Relaxed structures from a DFT study of an N vacancy near the interface of Al2O3 on GaN(0001)

They can include metastable forms and reference structures, such as a clean host or a free molecule. Learned potentials proposed many of the starting structures, and made any amorphous part.

A periodic cell (Al52Ga75H4N74O79, charge -1), relaxed in r2SCAN:
284
Lattice="11.4785 0 0 -0.4415 11.47 0 -0.3313 -0.3754 23.6772" pbc="T T T"
N 7.874 5.497 0.033
N 0.797 10.09 0.025
N 8.754 2.46 0.106
N 2.532 4.005 0.075
N 10.964 4.786 0.117
N 6.975 8.556 0.137
N 6.553 0.18 0.22
N 0.346 1.689 0.188
N 4.757 6.265 0.161
N 1.695 7.065 0.24
N 3.915 9.372 0.18
N 10.054 7.831 0.279
N 9.162 10.887 0.275
Ga 5.169 1.485 0.671
Ga 2.168 2.196 0.706
Ga 7.367 3.738 0.673
Ga 4.32 4.469 0.745
Ga 2.55 10.632 0.735
Ga 8.315 0.736 0.849
Ga 10.488 3.012 0.772
Ga 1.234 5.246 0.796
Ga 9.59 6.005 0.802
Ga 6.569 6.752 0.761
Ga 3.493 7.578 0.809
Ga 0.351 8.359 0.823
Ga 5.685 9.834 0.811
Ga 10.974 11.339 0.795
Ga 8.697 9.082 0.881
N 5.203 1.447 2.657
N 2.129 2.211 2.672
N 10.526 2.979 2.722
N 7.416 3.732 2.668
N 4.324 4.489 2.7
N 1.248 5.271 2.733
N 9.639 6.019 2.749
N 6.56 6.792 2.713
N 3.462 7.572 2.741
N 5.678 9.866 2.742
N 2.553 10.636 2.694
N 10.974 11.381 2.736
N 8.313 0.699 2.772
N 0.375 8.337 2.754
N 8.751 9.095 2.801
Ga 3.449 0.946 3.346
Ga 5.659 3.221 3.332
Ga 4.792 6.273 3.334
Ga 3.894 9.378 3.345
Ga 6.531 0.195 3.362
Ga 0.375 1.701 3.37
Ga 8.751 2.492 3.374
Ga 2.565 3.987 3.366
Ga 10.97 4.756 3.397
Ga 7.867 5.502 3.357
Ga 1.695 7.052 3.384
Ga 10.087 7.807 3.397
Ga 6.982 8.575 3.394
Ga 0.815 10.114 3.405
Ga 9.203 10.889 3.402
N 6.551 0.199 5.305
N 3.443 0.954 5.302
N 0.377 1.695 5.327
N 8.773 2.48 5.326
N 5.668 3.23 5.288
N 2.559 4 5.319
N 10.985 4.758 5.347
N 7.887 5.516 5.302
N 4.809 6.281 5.27
N 1.709 7.054 5.319
N 10.107 7.809 5.343
N 7.004 8.596 5.33
N 3.904 9.395 5.28
N 0.812 10.102 5.345
N 9.219 10.887 5.346
Ga 4.336 4.507 5.924
Ga 6.569 6.8 5.932
Ga 3.496 7.588 5.879
Ga 5.672 9.883 5.942
Ga -0.05 -0.087 6.011
Ga 8.322 0.69 5.964
Ga 5.21 1.454 5.95
Ga 2.129 2.223 5.995
Ga 10.543 2.973 5.993
Ga 7.432 3.743 5.954
Ga 1.264 5.295 6.021
Ga 9.647 6.025 5.975
Ga 0.398 8.311 6.018
Ga 8.786 9.093 5.975
Ga 2.569 10.64 5.972
N 3.581 7.625 7.768
N 8.334 0.68 7.911
N 5.195 1.458 7.893
N 7.432 3.74 7.9
N 4.325 4.52 7.863
N 9.644 6.016 7.917
N 6.607 6.82 7.867
N 8.819 9.09 7.918
N 5.695 9.911 7.879
N 2.554 10.643 7.916
N -0.027 -0.107 7.967
N 2.119 2.236 7.956
N 10.553 2.961 7.95
N 1.259 5.326 7.987
N 0.425 8.277 7.969
Ga 4.829 6.312 8.439
Ga 8.765 2.463 8.547
Ga 5.641 3.245 8.505
Ga 7.021 8.625 8.498
Ga 3.922 9.396 8.495
Ga 6.547 0.222 8.551
Ga 3.434 0.947 8.591
Ga 0.377 1.667 8.645
Ga 2.569 4.034 8.593
Ga 10.955 4.766 8.604
Ga 7.878 5.529 8.555
Ga 10.124 7.778 8.596
Ga 9.231 10.88 8.579
Ga 1.905 7.122 8.682
Ga 0.831 10.04 8.653
N 5.598 3.262 10.43
N 4.829 6.316 10.356
N 7 8.679 10.427
N 3.892 9.429 10.432
N 6.501 0.266 10.496
N 3.372 0.952 10.545
N 8.726 2.448 10.483
N 7.794 5.521 10.51
N 10.028 7.733 10.54
N 9.235 10.885 10.522
N 0.352 1.608 10.638
N 2.516 4.106 10.558
N 10.83 4.71 10.569
N 0.82 9.879 10.621
Ga 3.41 7.574 10.818
Ga 7.368 3.715 11.045
Ga 6.511 6.884 11.044
Ga 5.645 9.934 11.036
Ga 10.469 2.902 11.145
Ga 4.345 4.594 11.053
Ga 1.086 5.448 11.132
Ga 8.783 9.109 11.082
Ga 8.292 0.665 11.175
Ga 5.136 1.521 11.16
Ga 2.104 2.277 11.212
Ga 2.534 10.596 11.202
Ga 9.5 5.997 11.265
Ga -0.477 11.203 11.294
Ga 0.341 7.954 11.352
H 8.321 0.605 12.709
O 3.798 7.488 12.725
O 6.558 7.408 12.807
O 4.813 1.907 12.945
O 7.288 3.384 12.876
O 4.716 4.772 12.911
O 1.077 4.946 12.934
O 9.053 8.986 12.923
O 5.322 10.004 12.854
O 1.811 2.398 13.073
O 10.357 2.97 13.096
O 8.988 6.141 13.133
O -0.265 10.722 13.11
O 2.542 10.871 13.09
O 0.15 7.87 13.34
Al 8.112 7.698 13.65
Al 5.568 3.314 13.735
Al 5.228 8.375 13.728
Al 0.474 3.51 13.806
Al 3.939 6.103 13.832
Al 8.689 2.902 13.887
Al 4.157 10.901 13.904
Al 0.778 6.344 13.974
Al 10.546 9.232 14.074
Al 1.112 11.182 14.301
Al 2.8 2.411 14.561
O 8.608 1.334 14.761
O 2.388 6.221 14.77
O 6.923 8.628 14.842
O -0.372 5.254 14.872
Al 9.278 5.744 14.907
O 4.189 9.408 14.924
O 5.488 0.452 15.026
O 4.091 3.576 15.003
O 5.024 6.883 14.968
O 0.358 0.833 15.144
O 9.541 7.62 15.129
O 6.608 2.973 15.229
O 8.929 4.018 15.192
O 9.411 10.245 15.229
O 2.985 0.767 15.259
O 0.698 9.716 15.28
Al 10.099 0.503 15.365
O 1.32 3.158 15.394
Al 6.976 1.173 15.59
O 7.459 5.927 15.664
Al 7.918 9.634 15.938
Al 6.432 7.317 16.07
Al 7.423 4.211 16.298
Al 4.451 0.835 16.502
Al 2.37 6.478 16.519
Al 0.578 1.958 16.64
Al -0.234 5.046 16.65
Al 4.014 9.145 16.614
O 7.219 11.095 16.554
Al 4.317 3.957 16.723
O 2.526 8.212 16.85
O 10.285 1.394 16.867
Al 0.951 9.155 16.907
O 9.668 5.835 17.002
O 0.722 6.417 16.986
Al 9.557 7.62 17.022
O 7.911 8.289 17.104
O 6.104 1.433 17.214
O 3.783 2.37 17.301
O 5.263 8.027 17.309
O 5.891 4.509 17.379
O 3.224 5.221 17.419
O 10.749 8.88 17.445
O 3.939 10.732 17.442
O -0.098 3.522 17.517
O 8.469 3.807 17.786
Al 9.542 2.456 18.033
Al 7.12 0.369 18.074
O 1.453 1.385 18.122
O 1.546 9.87 18.496
Al 9.033 5.357 18.709
O 8.46 1.188 18.771
Al 3.311 2.332 18.999
O 9.673 7.24 19.042
Al 5.052 7.671 19.035
Al 10.241 9.276 19.133
Al 1.501 -0.013 19.219
Al 5.879 4.636 19.199
O 5.877 10.785 19.237
O 2.117 3.676 19.34
O 8.657 10.121 19.345
Al 4.062 10.643 19.336
O -0.653 10.999 19.332
Al 0.288 3.452 19.386
Al 2.912 5.321 19.368
O 4.637 6.008 19.428
O 3.732 8.803 19.422
O 10.535 2.185 19.522
O 10.688 4.954 19.457
O 1.671 6.641 19.483
O 3.379 0.606 19.592
Al 9.835 0.487 19.672
O 4.808 3.268 19.686
O 7.516 5.206 19.714
Al 1.932 8.444 19.653
Al -0.202 6.662 19.808
Al 7.088 9.68 19.846
O 6.477 8.086 19.917
O 0.111 8.498 20.083
O 1.569 -0.269 21.144
O 6.732 2.085 21.348
O 0.531 3.613 21.31
O 3.04 5.128 21.301
O 3.968 10.623 21.313
O 9.307 0.619 21.411
O 3.396 2.285 21.541
O 5.801 4.77 21.54
O 2.035 8.659 21.473
Al 5.242 2.94 21.567
O 8.96 3.856 21.578
O 10.787 6.314 21.557
O 7.227 9.753 21.619
Al 3.16 0.457 21.674
Al 7.599 5.128 21.654
O 8.016 6.918 21.717
O 4.825 7.642 21.743
O 10.013 9.258 21.727
Al 0.468 9.594 21.758
Al 8.351 2.13 21.895
Al 2.228 3.64 21.868
Al 10.607 4.518 21.912
Al 6.626 8.064 21.876
Al 4.473 5.896 21.975
Al 3.663 9.007 22.003
Al 9.627 7.52 22.131
Al 8.75 10.47 22.135
H -0.005 1.294 22.844
H 6.259 -0.217 22.876
H 1.358 6.715 22.897
N 3.1 0.516 23.645
N 5.267 2.865 23.644

A periodic cell (Al52Ga75H4N74O79, charge -1), relaxed in r2SCAN:
284
Lattice="11.4785 0 0 -0.4415 11.47 0 -0.3313 -0.3754 23.6772" pbc="T T T"
N 7.859 5.491 0.031
N 0.793 10.082 0.031
N 8.735 2.445 0.102
N 2.526 3.997 0.077
N 10.95 4.778 0.106
N 6.961 8.548 0.148
N 6.536 0.162 0.231
N 0.333 1.675 0.177
N 4.749 6.259 0.155
N 1.682 7.054 0.241
N 3.905 9.359 0.184
N 10.043 7.827 0.286
N 9.151 10.879 0.283
Ga 5.158 1.476 0.672
Ga 2.155 2.182 0.693
Ga 7.354 3.731 0.672
Ga 4.314 4.464 0.745
Ga 2.543 10.617 0.745
Ga 10.471 2.998 0.754
Ga 1.218 5.234 0.791
Ga 9.573 5.997 0.794
Ga 6.553 6.743 0.771
Ga 3.481 7.564 0.811
Ga 0.341 8.35 0.828
Ga 5.666 9.817 0.833
Ga 10.963 11.326 0.798
Ga 8.296 0.722 0.852
Ga 8.681 9.073 0.889
N 5.181 1.431 2.659
N 2.107 2.181 2.655
N 10.492 2.952 2.701
N 7.39 3.72 2.668
N 4.308 4.482 2.7
N 1.218 5.247 2.729
N 9.599 6.008 2.739
N 6.521 6.778 2.729
N 3.431 7.55 2.743
N 2.537 10.605 2.707
N 10.949 11.356 2.737
N 8.28 0.676 2.776
N 0.348 8.318 2.758
N 8.716 9.077 2.808
N 5.642 9.839 2.767
Ga 3.428 0.92 3.341
Ga 5.635 3.206 3.335
Ga 2.55 3.956 3.336
Ga 6.499 0.17 3.375
Ga 0.347 1.682 3.351
Ga 8.717 2.471 3.367
Ga 10.922 4.732 3.363
Ga 7.83 5.491 3.365
Ga 4.753 6.264 3.365
Ga 1.667 7.03 3.383
Ga 10.056 7.79 3.394
Ga 6.952 8.554 3.42
Ga 3.862 9.337 3.383
Ga 0.792 10.094 3.409
Ga 9.173 10.868 3.405
N 6.504 0.159 5.321
N 3.42 0.912 5.295
N 0.338 1.67 5.302
N 8.72 2.448 5.318
N 5.634 3.212 5.292
N 2.547 3.947 5.277
N 10.9 4.721 5.3
N 7.827 5.509 5.315
N 4.739 6.281 5.314
N 1.649 7.011 5.318
N 10.061 7.791 5.339
N 3.855 9.324 5.331
N 0.78 10.077 5.349
N 9.176 10.858 5.348
N 6.961 8.568 5.361
Ga 4.302 4.49 5.93
Ga 1.201 5.207 5.911
Ga 8.277 0.659 5.967
Ga 5.178 1.435 5.954
Ga 2.096 2.178 5.962
Ga 10.492 2.936 5.966
Ga 7.396 3.726 5.958
Ga 9.596 6.012 5.968
Ga 6.503 6.779 5.978
Ga 3.395 7.538 5.986
Ga 0.348 8.284 6.009
Ga 8.745 9.066 5.997
Ga 5.621 9.845 5.978
Ga 2.542 10.607 5.984
Ga 10.945 11.362 5.994
N 1.164 5.125 7.814
N -0.077 -0.125 7.942
N 8.279 0.643 7.914
N 5.17 1.449 7.897
N 2.088 2.163 7.915
N 10.487 2.902 7.917
N 7.402 3.736 7.903
N 4.296 4.515 7.87
N 9.587 6.018 7.914
N 6.496 6.803 7.923
N 3.348 7.541 7.934
N 8.773 9.061 7.945
N 5.616 9.854 7.921
N 2.538 10.615 7.924
N 0.37 8.264 7.956
Ga 8.712 2.432 8.542
Ga 5.618 3.244 8.51
Ga 2.549 3.95 8.51
Ga 10.87 4.705 8.534
Ga 6.978 8.601 8.539
Ga 6.496 0.186 8.558
Ga 3.417 0.92 8.584
Ga 0.341 1.646 8.619
Ga 7.821 5.533 8.573
Ga 4.705 6.315 8.552
Ga 1.595 6.861 8.649
Ga 10.104 7.768 8.636
Ga 3.837 9.325 8.572
Ga 0.799 10.05 8.613
Ga 9.192 10.86 8.582
N 5.617 3.31 10.433
N 6.492 0.27 10.5
N 3.401 0.99 10.537
N 8.718 2.459 10.476
N 2.573 4.008 10.469
N 10.822 4.728 10.498
N 7.786 5.58 10.534
N 4.642 6.421 10.48
N 7.026 8.67 10.469
N 3.876 9.439 10.502
N 9.224 10.89 10.527
N 0.341 1.653 10.618
N 10.221 7.766 10.595
N 0.832 10.084 10.559
Ga 1.196 5.386 10.758
Ga 7.388 3.753 11.05
Ga 10.464 2.945 11.112
Ga 4.329 4.612 11.065
Ga 6.439 6.901 11.098
Ga 8.85 9.092 11.099
Ga 5.662 9.935 11.061
Ga 8.283 0.674 11.174
Ga 5.156 1.561 11.154
Ga 2.107 2.278 11.19
Ga 2.558 10.685 11.2
Ga 9.555 6.045 11.259
Ga 3.258 7.753 11.287
Ga -0.499 11.286 11.282
Ga 0.658 8.271 11.38
H 8.329 0.629 12.708
O 1.056 5.158 12.676
O 4.85 1.931 12.938
O 7.33 3.399 12.879
O 4.781 4.789 12.916
O 6.623 7.394 12.866
O 9.084 9.006 12.942
O 5.41 10.021 12.888
O 1.849 2.564 13.042
O 3.996 7.553 12.973
O 10.398 3.042 13.053
O 9.053 6.143 13.132
O -0.22 10.749 13.092
O 2.595 10.893 13.108
O 0.199 7.928 13.29
Al 5.613 3.324 13.731
Al 0.503 3.703 13.713
Al 8.185 7.688 13.671
Al 5.366 8.41 13.833
Al 8.747 2.922 13.865
Al 4.078 6.083 13.938
Al 0.864 6.42 13.885
Al 4.223 10.903 13.909
Al 10.587 9.259 14.061
Al 1.155 11.212 14.308
Al 2.794 2.489 14.561
O 8.645 1.355 14.749
O 2.443 6.186 14.727
O -0.269 5.258 14.766
Al 9.355 5.743 14.903
O 6.985 8.625 14.884
O 5.508 0.498 15.022
O 4.116 3.63 15.003
O 4.298 9.448 14.979
O 0.397 0.862 15.126
O 5.101 6.832 15.138
O 9.617 7.626 15.118
O 6.64 2.999 15.236
O 8.996 4.021 15.182
O 9.461 10.265 15.233
O 2.988 0.843 15.258
O 0.746 9.735 15.27
Al 10.139 0.527 15.35
O 1.304 3.243 15.361
Al 7.01 1.195 15.588
O 7.555 5.943 15.691
Al 7.982 9.647 15.962
Al 6.525 7.32 16.157
Al 7.478 4.225 16.294
Al 4.472 0.869 16.495
Al 2.446 6.492 16.479
Al 0.612 1.982 16.616
Al -0.114 5.014 16.569
O 7.249 11.103 16.552
Al 4.373 3.986 16.727
Al 4.082 9.171 16.657
O 2.59 8.225 16.829
O 10.324 1.408 16.855
O 0.79 6.424 16.907
Al 1.006 9.153 16.891
O 9.783 5.807 16.953
Al 9.64 7.592 17.009
O 7.996 8.285 17.114
O 6.14 1.45 17.211
O 3.821 2.401 17.293
O 5.943 4.531 17.389
O 3.262 5.236 17.418
O 5.345 8.088 17.369
O 10.804 8.875 17.431
O -0.051 3.532 17.519
O 3.96 10.77 17.455
O 8.516 3.813 17.775
Al 9.581 2.458 18.027
Al 7.144 0.378 18.073
O 1.5 1.392 18.096
O 1.57 9.869 18.488
Al 9.083 5.351 18.684
O 8.493 1.191 18.763
Al 3.318 2.34 18.979
O 9.71 7.211 18.998
Al 5.071 7.686 19.071
Al 10.273 9.294 19.102
Al 1.527 -0.006 19.202
Al 5.904 4.645 19.211
O 5.903 10.796 19.244
O 2.133 3.685 19.333
Al 4.083 10.661 19.349
O -0.631 11.013 19.298
Al 0.312 3.459 19.387
Al 2.929 5.329 19.358
O 4.653 6.019 19.437
O 3.744 8.818 19.428
O 8.683 10.115 19.351
O 10.57 2.183 19.516
O 10.707 4.945 19.483
O 1.677 6.649 19.468
O 3.391 0.617 19.598
Al 9.86 0.492 19.674
O 4.815 3.277 19.681
O 7.552 5.209 19.706
Al 1.941 8.451 19.654
Al -0.188 6.661 19.814
O 6.501 8.093 19.943
Al 7.111 9.688 19.859
O 0.113 8.505 20.079
O 1.573 -0.272 21.135
O 6.729 2.076 21.337
O 0.544 3.611 21.311
O 3.045 5.132 21.297
O 3.974 10.627 21.319
O 9.321 0.621 21.41
O 3.402 2.286 21.547
O 5.812 4.772 21.524
O 2.038 8.659 21.472
Al 5.242 2.937 21.557
O 8.96 3.847 21.578
Al 7.609 5.13 21.646
O 10.792 6.322 21.56
O 7.236 9.761 21.632
Al 3.161 0.458 21.674
O 8.024 6.921 21.725
O 4.828 7.645 21.741
O 10.023 9.262 21.739
Al 0.471 9.594 21.761
Al 8.344 2.124 21.892
Al 2.237 3.643 21.871
Al 10.609 4.515 21.895
Al 6.632 8.069 21.888
Al 4.479 5.896 21.969
Al 3.665 9.008 22.009
Al 9.632 7.525 22.14
Al 8.76 10.473 22.143
H -0.018 1.272 22.834
H 6.241 -0.245 22.887
H 1.346 6.707 22.898
N 3.092 0.502 23.645
N 5.26 2.858 23.641

A periodic cell (Al52Ga75H4N74O79, net moment 1 μB), relaxed in r2SCAN:
284
Lattice="11.4785 0 0 -0.4415 11.47 0 -0.3313 -0.3754 23.6772" pbc="T T T"
N 7.867 5.497 0.036
N 0.794 10.089 0.032
N 8.746 2.459 0.109
N 2.527 4.006 0.078
N 10.957 4.786 0.123
N 6.968 8.555 0.145
N 6.546 0.177 0.226
N 0.34 1.688 0.19
N 4.752 6.265 0.165
N 1.689 7.064 0.247
N 3.909 9.369 0.185
N 10.048 7.832 0.287
N 9.158 10.889 0.281
Ga 5.164 1.485 0.671
Ga 2.162 2.195 0.702
Ga 7.36 3.738 0.672
Ga 4.316 4.468 0.747
Ga 2.546 10.63 0.738
Ga 8.307 0.734 0.849
Ga 10.48 3.01 0.77
Ga 1.228 5.245 0.798
Ga 9.581 6.004 0.802
Ga 6.562 6.751 0.765
Ga 3.487 7.576 0.812
Ga 0.346 8.359 0.827
Ga 5.677 9.831 0.817
Ga 10.969 11.338 0.796
Ga 8.69 9.083 0.883
N 5.194 1.444 2.661
N 2.12 2.206 2.673
N 10.514 2.975 2.722
N 7.406 3.73 2.672
N 4.315 4.489 2.707
N 1.237 5.267 2.739
N 6.546 6.789 2.723
N 3.45 7.567 2.749
N 2.546 10.629 2.702
N 10.964 11.377 2.739
N 8.3 0.695 2.776
N 9.625 6.017 2.752
N 0.364 8.334 2.762
N 8.737 9.093 2.806
N 5.664 9.86 2.753
Ga 3.44 0.941 3.342
Ga 5.65 3.217 3.33
Ga 4.779 6.271 3.341
Ga 6.519 0.19 3.363
Ga 0.364 1.699 3.363
Ga 8.738 2.488 3.371
Ga 2.557 3.98 3.358
Ga 10.954 4.751 3.388
Ga 7.853 5.499 3.356
Ga 1.684 7.048 3.384
Ga 10.072 7.804 3.391
Ga 6.969 8.571 3.398
Ga 3.882 9.369 3.354
Ga 0.805 10.113 3.401
Ga 9.191 10.886 3.399
N 6.535 0.189 5.312
N 3.433 0.943 5.303
N 0.362 1.691 5.324
N 8.757 2.473 5.327
N 5.656 3.224 5.291
N 2.55 3.988 5.318
N 10.963 4.75 5.344
N 7.868 5.513 5.308
N 4.785 6.282 5.29
N 1.687 7.046 5.331
N 10.085 7.805 5.343
N 6.985 8.59 5.34
N 3.886 9.376 5.301
N 0.798 10.101 5.348
N 9.202 10.882 5.348
Ga 5.198 1.448 5.947
Ga 4.326 4.499 5.92
Ga 6.552 6.795 5.938
Ga 3.469 7.577 5.899
Ga 5.655 9.876 5.948
Ga -0.069 -0.088 6.002
Ga 8.305 0.683 5.962
Ga 2.116 2.209 5.983
Ga 10.525 2.964 5.985
Ga 7.419 3.736 5.951
Ga 1.243 5.271 5.988
Ga 9.627 6.021 5.967
Ga 0.37 8.313 5.993
Ga 8.766 9.09 5.973
Ga 2.556 10.634 5.971
N 3.513 7.599 7.826
N 8.314 0.671 7.914
N 5.183 1.45 7.894
N 2.107 2.218 7.947
N 10.537 2.953 7.947
N 7.422 3.736 7.902
N 4.318 4.512 7.865
N 9.624 6.014 7.915
N 6.574 6.814 7.881
N 8.794 9.085 7.922
N 5.663 9.893 7.893
N 2.542 10.634 7.921
N -0.048 -0.108 7.961
N 1.236 5.287 7.969
N 0.389 8.286 7.959
Ga 8.751 2.454 8.544
Ga 5.637 3.235 8.502
Ga 4.803 6.298 8.456
Ga 7.001 8.618 8.504
Ga 3.893 9.383 8.511
Ga 6.529 0.211 8.552
Ga 3.427 0.939 8.586
Ga 0.363 1.664 8.637
Ga 2.571 4.003 8.566
Ga 10.924 4.753 8.589
Ga 7.859 5.523 8.554
Ga 1.797 7.076 8.567
Ga 10.091 7.775 8.589
Ga 0.812 10.057 8.633
Ga 9.212 10.876 8.578
N 5.608 3.256 10.428
N 4.794 6.316 10.379
N 6.993 8.669 10.436
N 6.49 0.255 10.498
N 3.376 0.945 10.543
N 8.736 2.451 10.482
N 2.543 4.071 10.53
N 7.797 5.525 10.514
N 10.053 7.734 10.54
N 3.86 9.398 10.454
N 9.226 10.882 10.523
N 0.349 1.615 10.633
N 10.856 4.737 10.56
N 0.813 9.919 10.603
Ga 7.376 3.713 11.047
Ga 3.471 7.586 10.966
Ga 10.477 2.915 11.146
Ga 4.356 4.57 11.063
Ga 1.156 5.386 11.057
Ga 6.51 6.876 11.059
Ga 8.777 9.109 11.089
Ga 5.641 9.927 11.052
Ga 8.286 0.666 11.177
Ga 5.138 1.519 11.166
Ga 2.106 2.259 11.21
Ga 2.528 10.61 11.209
Ga 9.51 6.003 11.275
Ga 0.339 8.084 11.313
Ga -0.497 11.228 11.301
H 8.315 0.603 12.71
O 6.563 7.401 12.819
O 3.826 7.493 12.803
O 4.798 1.921 12.944
O 7.3 3.374 12.873
O 4.746 4.777 12.908
O 1.093 5.018 12.876
O 9.064 8.97 12.92
O 5.316 10.002 12.863
O 1.822 2.452 13.056
O 10.377 2.999 13.084
O 9.007 6.137 13.134
O -0.258 10.711 13.101
O 2.543 10.853 13.088
O 0.192 7.863 13.255
Al 5.584 3.31 13.741
Al 8.122 7.685 13.659
Al 0.489 3.577 13.801
Al 5.261 8.386 13.777
Al 8.708 2.906 13.884
Al 3.985 6.08 13.88
Al 4.153 10.908 13.926
Al 0.812 6.368 13.977
Al 10.553 9.216 14.082
Al 1.119 11.16 14.307
Al 2.817 2.412 14.544
O 8.63 1.335 14.75
O -0.327 5.231 14.844
O 2.413 6.21 14.772
O 6.943 8.631 14.845
Al 9.308 5.742 14.915
O 4.214 9.419 14.948
O 5.514 0.464 15.019
O 4.102 3.595 14.995
O 5.055 6.88 15.008
O 9.604 7.626 15.112
O 0.388 0.81 15.157
O 3.018 0.756 15.228
O 6.627 2.978 15.226
O 8.95 4.02 15.186
O 9.423 10.249 15.22
O 0.7 9.668 15.255
Al 10.12 0.507 15.366
O 1.338 3.157 15.375
Al 7.001 1.177 15.592
O 7.492 5.939 15.649
Al 7.937 9.643 15.942
Al 6.469 7.323 16.101
Al 7.439 4.22 16.292
Al 4.477 0.842 16.502
Al 2.396 6.491 16.521
Al 0.599 1.969 16.637
Al -0.197 5.056 16.642
Al 4.041 9.158 16.641
O 7.237 11.101 16.558
Al 4.328 3.965 16.723
O 2.555 8.22 16.849
O 10.302 1.424 16.852
O 0.726 6.47 16.921
Al 0.961 9.133 16.901
O 9.696 5.831 16.97
Al 9.591 7.618 17.026
O 7.939 8.279 17.086
O 6.125 1.443 17.211
O 3.795 2.373 17.285
O 5.293 8.043 17.328
O 5.904 4.524 17.369
O 3.222 5.22 17.418
O 10.754 8.9 17.439
O -0.053 3.541 17.512
O 3.956 10.748 17.451
O 8.484 3.817 17.776
Al 9.548 2.461 18.031
Al 7.131 0.375 18.08
O 1.481 1.389 18.114
O 1.548 9.867 18.485
Al 9.044 5.362 18.7
O 8.475 1.194 18.768
Al 3.303 2.33 18.981
O 9.682 7.232 19.013
Al 5.059 7.678 19.051
Al 10.253 9.298 19.125
Al 1.514 -0.013 19.213
Al 5.883 4.641 19.196
O 5.888 10.795 19.246
O 2.123 3.678 19.344
O 8.665 10.125 19.349
O -0.645 11.016 19.323
Al 0.296 3.466 19.387
O 10.696 4.962 19.446
Al 2.917 5.323 19.374
O 4.639 6.013 19.424
O 3.736 8.811 19.422
Al 4.073 10.652 19.351
O 10.548 2.195 19.512
O 1.668 6.644 19.463
O 3.384 0.61 19.596
Al 9.846 0.499 19.679
O 4.804 3.273 19.674
O 7.523 5.21 19.708
Al 1.934 8.448 19.651
Al -0.203 6.667 19.812
O 6.485 8.095 19.927
Al 7.097 9.689 19.859
O 0.108 8.503 20.079
O 1.572 -0.273 21.142
O 6.729 2.087 21.345
O 0.53 3.623 21.311
O 3.038 5.136 21.302
O 3.969 10.625 21.319
O 9.313 0.627 21.414
O 3.399 2.289 21.548
O 5.8 4.772 21.535
O 2.034 8.654 21.472
Al 5.238 2.941 21.558
O 8.959 3.858 21.579
Al 7.598 5.131 21.65
O 10.781 6.317 21.556
O 7.231 9.759 21.63
Al 3.16 0.46 21.676
O 8.016 6.921 21.721
O 4.825 7.644 21.744
O 10.017 9.262 21.734
Al 0.469 9.595 21.762
Al 8.346 2.133 21.896
Al 2.229 3.644 21.868
Al 10.604 4.52 21.918
Al 6.626 8.068 21.882
Al 4.473 5.898 21.979
Al 3.661 9.007 22.007
Al 9.625 7.524 22.138
Al 8.755 10.476 22.14
H -0.012 1.292 22.846
H 6.252 -0.224 22.882
H 1.353 6.715 22.904
N 3.095 0.514 23.649
N 5.263 2.866 23.647
